Relaxed structures: Fm-3m MgO(100) on P63/mmc AgAlO2(10-10)

4 cells of MgO(100) on 1 of AgAlO2(10-10), with [011] along [1-210]; the film is strained by +3.3% and −3.0% in the plane and +0.1% along its normal. The learned potential PET-MAD placed the film on the substrate, for up to three pairs of terminations. DFT then relaxed up to 6 Å on each side of the interface, with the rest of the substrate held and the rest of the film rigid, and the same atoms of each slab alone.

The interface (16 Ag, 16 Al, 36 Mg and 68 O atoms), relaxed in r2SCAN+rVV10:
136
Lattice="2.8692 0 0 0 12.2236 0 0 0 51.2" pbc="T T F"
Ag 0.002 3.053 6.5
O 2.868 0.948 6.681
O 2.867 5.158 6.681
Al 1.434 0.211 7.518
Al 1.434 5.895 7.517
O 2.868 7.041 8.22
Ag 0.001 9.167 8.221
O 2.868 11.29 8.221
Ag 1.435 3.055 9.097
O 1.435 0.957 9.206
O 1.434 5.152 9.206
Al 0 6.134 9.97
Al 2.869 12.2 9.971
O 1.435 7.079 10.786
Ag 1.436 9.167 10.757
O 1.434 11.254 10.787
O 0 0.942 11.627
Ag 0.001 3.056 11.603
O 2.869 5.169 11.627
Al 1.435 0 12.448
Al 1.435 6.112 12.448
O 0 7.065 13.277
Ag 0 9.168 13.277
O 0 11.27 13.277
O 1.435 0.954 14.105
Ag 1.435 3.056 14.105
O 1.435 5.158 14.105
Al 0 0 14.933
Al 0 6.112 14.933
O 1.435 7.065 15.762
Ag 1.435 9.168 15.762
O 1.435 11.27 15.762
O 0 0.954 16.59
Ag 0 3.056 16.59
O 0 5.158 16.59
Al 1.435 0 17.418
Al 1.435 6.112 17.418
O 0 7.065 18.246
Ag 0 9.168 18.246
O 0 11.27 18.246
O 1.435 0.954 19.075
Ag 1.435 3.056 19.075
O 1.435 5.158 19.075
Al 0 0 19.903
Al 0 6.112 19.903
O 1.435 7.052 20.732
Ag 1.435 9.168 20.711
O 1.435 11.284 20.732
O 0.001 0.974 21.573
Ag 0.001 3.058 21.623
O 0.001 5.143 21.576
Al 1.435 0.034 22.388
Al 1.435 6.085 22.389
O 0.001 7.054 23.167
Ag 0 9.173 23.152
O 0.001 11.292 23.17
O 1.436 0.957 24.155
Ag 1.435 3.062 24.216
O 1.435 5.166 24.159
Al 0.001 6.293 24.85
Al 0.002 12.058 24.851
Ag 1.434 9.176 25.561
O 1.436 7.067 25.665
O 1.436 11.286 25.668
Mg 1.438 7.526 27.812
O 0.003 9.18 27.784
Mg 1.438 10.834 27.81
O 0.003 0.121 27.908
O 0.003 3.069 27.865
O 0.003 6.018 27.91
Mg 1.438 1.58 27.963
Mg 1.438 4.559 27.963
O 1.438 7.644 29.943
Mg 0.004 9.181 29.902
O 1.438 10.719 29.942
Mg 0.004 0.019 29.991
O 1.438 1.563 30.024
Mg 0.004 3.069 30.037
O 1.438 4.576 30.025
Mg 0.004 6.12 29.992
O 0.004 0.007 32.082
Mg 1.438 1.537 32.101
O 0.004 3.07 32.108
Mg 1.438 4.602 32.101
O 0.004 6.132 32.082
Mg 1.438 7.665 32.066
O 0.004 9.182 32.06
Mg 1.438 10.698 32.066
Mg 0.004 0.014 34.182
O 1.439 1.542 34.182
Mg 0.004 3.07 34.182
O 1.439 4.598 34.182
Mg 0.004 6.126 34.182
O 1.439 7.654 34.182
Mg 0.004 9.182 34.182
O 1.439 10.71 34.182
O 0.004 0.014 36.276
Mg 1.439 1.542 36.276
O 0.004 3.07 36.276
Mg 1.439 4.598 36.276
O 0.004 6.126 36.276
Mg 1.439 7.654 36.276
O 0.004 9.182 36.276
Mg 1.439 10.71 36.276
Mg 0.004 0.014 38.369
O 1.439 1.542 38.369
Mg 0.004 3.07 38.369
O 1.439 4.598 38.369
Mg 0.004 6.126 38.369
O 1.439 7.654 38.369
Mg 0.004 9.182 38.369
O 1.439 10.71 38.369
O 0.002 0.014 40.447
O 0.002 3.07 40.447
O 0.002 6.125 40.447
O 0.002 9.181 40.447
Mg 1.437 1.542 40.464
Mg 1.437 4.598 40.464
Mg 1.437 7.654 40.464
Mg 1.437 10.709 40.464
O 1.435 1.541 42.537
O 1.435 4.597 42.537
O 1.435 7.653 42.537
O 1.435 10.709 42.537
Mg 0.002 0.014 42.555
Mg 0.002 3.07 42.555
Mg 0.002 6.126 42.555
Mg 0.002 9.182 42.555
Mg 1.435 1.541 44.639
Mg 1.435 4.597 44.639
Mg 1.435 7.653 44.639
Mg 1.435 10.709 44.639
O 0.001 0.014 44.656
O 0.001 3.07 44.656
O 0.001 6.125 44.656
O 0.001 9.181 44.656

The strained slab of Fm-3m MgO(100) alone (36 Mg and 36 O atoms), relaxed in r2SCAN+rVV10:
72
Lattice="2.8692 0 0 0 12.2236 0 0 0 30.24" pbc="T T F"
O 0.009 0.02 6.713
O 0.009 3.076 6.713
O 0.009 6.132 6.713
O 0.009 9.187 6.713
Mg 1.443 1.548 6.754
Mg 1.443 4.604 6.754
Mg 1.443 7.66 6.754
Mg 1.443 10.716 6.754
Mg 0.009 0.02 8.829
O 1.444 1.548 8.836
Mg 0.009 3.076 8.829
O 1.444 4.604 8.836
Mg 0.009 6.132 8.829
O 1.444 7.66 8.836
Mg 0.009 9.188 8.829
O 1.444 10.716 8.836
O 0.009 0.02 10.93
Mg 1.444 1.548 10.931
O 0.009 3.076 10.93
Mg 1.444 4.604 10.931
O 0.009 6.132 10.93
Mg 1.444 7.66 10.931
O 0.009 9.188 10.93
Mg 1.444 10.716 10.931
Mg 0.009 0.02 13.027
O 1.444 1.548 13.027
Mg 0.009 3.076 13.027
O 1.444 4.604 13.027
Mg 0.009 6.132 13.027
O 1.444 7.66 13.027
Mg 0.009 9.188 13.027
O 1.444 10.716 13.027
O 0.009 0.02 15.12
Mg 1.444 1.548 15.12
O 0.009 3.076 15.12
Mg 1.444 4.604 15.12
O 0.009 6.132 15.12
Mg 1.444 7.66 15.12
O 0.009 9.188 15.12
Mg 1.444 10.716 15.12
Mg 0.009 0.02 17.214
O 1.444 1.548 17.214
Mg 0.009 3.076 17.214
O 1.444 4.604 17.214
Mg 0.009 6.132 17.214
O 1.444 7.66 17.214
Mg 0.009 9.188 17.214
O 1.444 10.716 17.214
O 0.007 0.019 19.292
Mg 1.442 1.547 19.309
O 0.007 3.075 19.292
Mg 1.442 4.603 19.309
O 0.007 6.131 19.292
Mg 1.442 7.659 19.309
O 0.007 9.187 19.292
Mg 1.442 10.715 19.309
Mg 0.007 0.02 21.4
O 1.441 1.547 21.381
Mg 0.007 3.075 21.4
O 1.441 4.603 21.381
Mg 0.007 6.131 21.4
O 1.441 7.659 21.381
Mg 0.007 9.187 21.4
O 1.441 10.715 21.381
O 0.007 0.019 23.5
Mg 1.441 1.547 23.483
O 0.007 3.075 23.5
Mg 1.441 4.603 23.483
O 0.007 6.131 23.5
Mg 1.441 7.659 23.483
O 0.007 9.187 23.5
Mg 1.441 10.715 23.483
